Relaxed structures from a DFT study of a free-standing 0.75 nm thick (101) film of CuAl2 (I4/mcm); 12 atomic layers, both faces Al-terminated and cut 0.34 Å above the next Cu layer, with 4.3 H atoms/nm² adsorbed in an ordered layer on the top face

They can include metastable forms, forms that only their symmetry keeps from distorting, and reference structures, such as a clean host or a free molecule. Many lattices were held, and may come from another functional.

A film (8 Al, 4 Cu and 1 H atoms), relaxed in PBEsol:
13
Lattice="4.8699 0 0 1.1798 4.7248 0 0 0 21.3" pbc="T T F"
Al 1.731 3.45 7.532
Cu 4.139 3.154 7.791
Al 2.954 0.95 8.145
Al 0.577 1.595 9.343
Cu 5.4 4.129 9.693
Al 2.966 3.466 10.048
Al 3.006 1.022 11.213
Cu 0.583 0.378 11.588
Al 5.409 2.937 11.939
Al 3.026 3.55 13.123
Cu 1.859 1.301 13.552
Al 4.281 1.236 13.699
H 2.058 0.005 14.514

A film (8 Al, 4 Cu and 1 H atoms), relaxed in PBEsol:
13
Lattice="4.8699 0 0 1.1798 4.7248 0 0 0 21.3" pbc="T T F"
Al 1.797 3.562 7.516
Cu 4.193 3.235 7.8
Al 2.986 1.026 8.166
Al 0.627 1.646 9.277
Cu 5.441 4.202 9.695
Al 3.018 3.544 10.035
Al 3.013 1.107 11.212
Cu 0.569 0.452 11.58
Al 5.432 2.924 11.812
Al 2.86 3.639 13.159
Cu 1.858 1.395 13.448
H 4.545 3.203 13.389
Al 4.255 1.174 13.777

A film (8 Al, 4 Cu and 1 H atoms), relaxed in PBEsol:
13
Lattice="4.8699 0 0 1.1798 4.7248 0 0 0 21.3" pbc="T T F"
Al 1.764 3.678 7.516
Cu 4.159 3.394 7.791
Al 2.963 1.18 8.178
Al 0.588 1.805 9.338
Cu 5.415 4.34 9.693
Al 2.993 3.673 10.042
Al 2.988 1.249 11.212
Cu 0.585 0.515 11.597
Al 5.298 3.007 11.87
Al 2.995 3.639 13.147
Cu 1.794 1.418 13.512
Al 4.12 0.492 13.671
H 2.092 2.719 14.423

A film (8 Al, 4 Cu and 1 H atoms), relaxed in PBEsol:
13
Lattice="4.8699 0 0 1.1798 4.7248 0 0 0 21.3" pbc="T T F"
Al 1.838 3.591 7.556
Cu 4.247 3.274 7.845
Al 3.061 1.054 8.182
Al 0.687 1.706 9.365
Cu 5.505 4.24 9.748
Al 3.069 3.592 10.082
Al 3.073 1.146 11.227
Cu 0.655 0.512 11.626
Al 5.538 3.02 11.937
Al 3.16 3.66 13.046
Cu 1.918 1.458 13.565
Al 4.313 1.243 13.719
H 0.8 1.432 14.812

A film (8 Al, 4 Cu and 1 H atoms), relaxed in r2SCAN:
13
Lattice="4.8699 0 0 1.1798 4.7248 0 0 0 21.3" pbc="T T F"
Al 1.836 3.495 7.566
Cu 4.247 3.28 7.844
Al 3.054 1.064 8.238
Al 0.675 1.712 9.387
Cu 5.513 4.248 9.733
Al 3.073 3.599 10.076
Al 3.071 1.136 11.245
Cu 0.648 0.513 11.633
Al 5.548 3.013 11.905
Al 3.163 3.661 12.997
Cu 1.925 1.455 13.567
Al 4.324 1.331 13.715
H 0.786 1.424 14.806
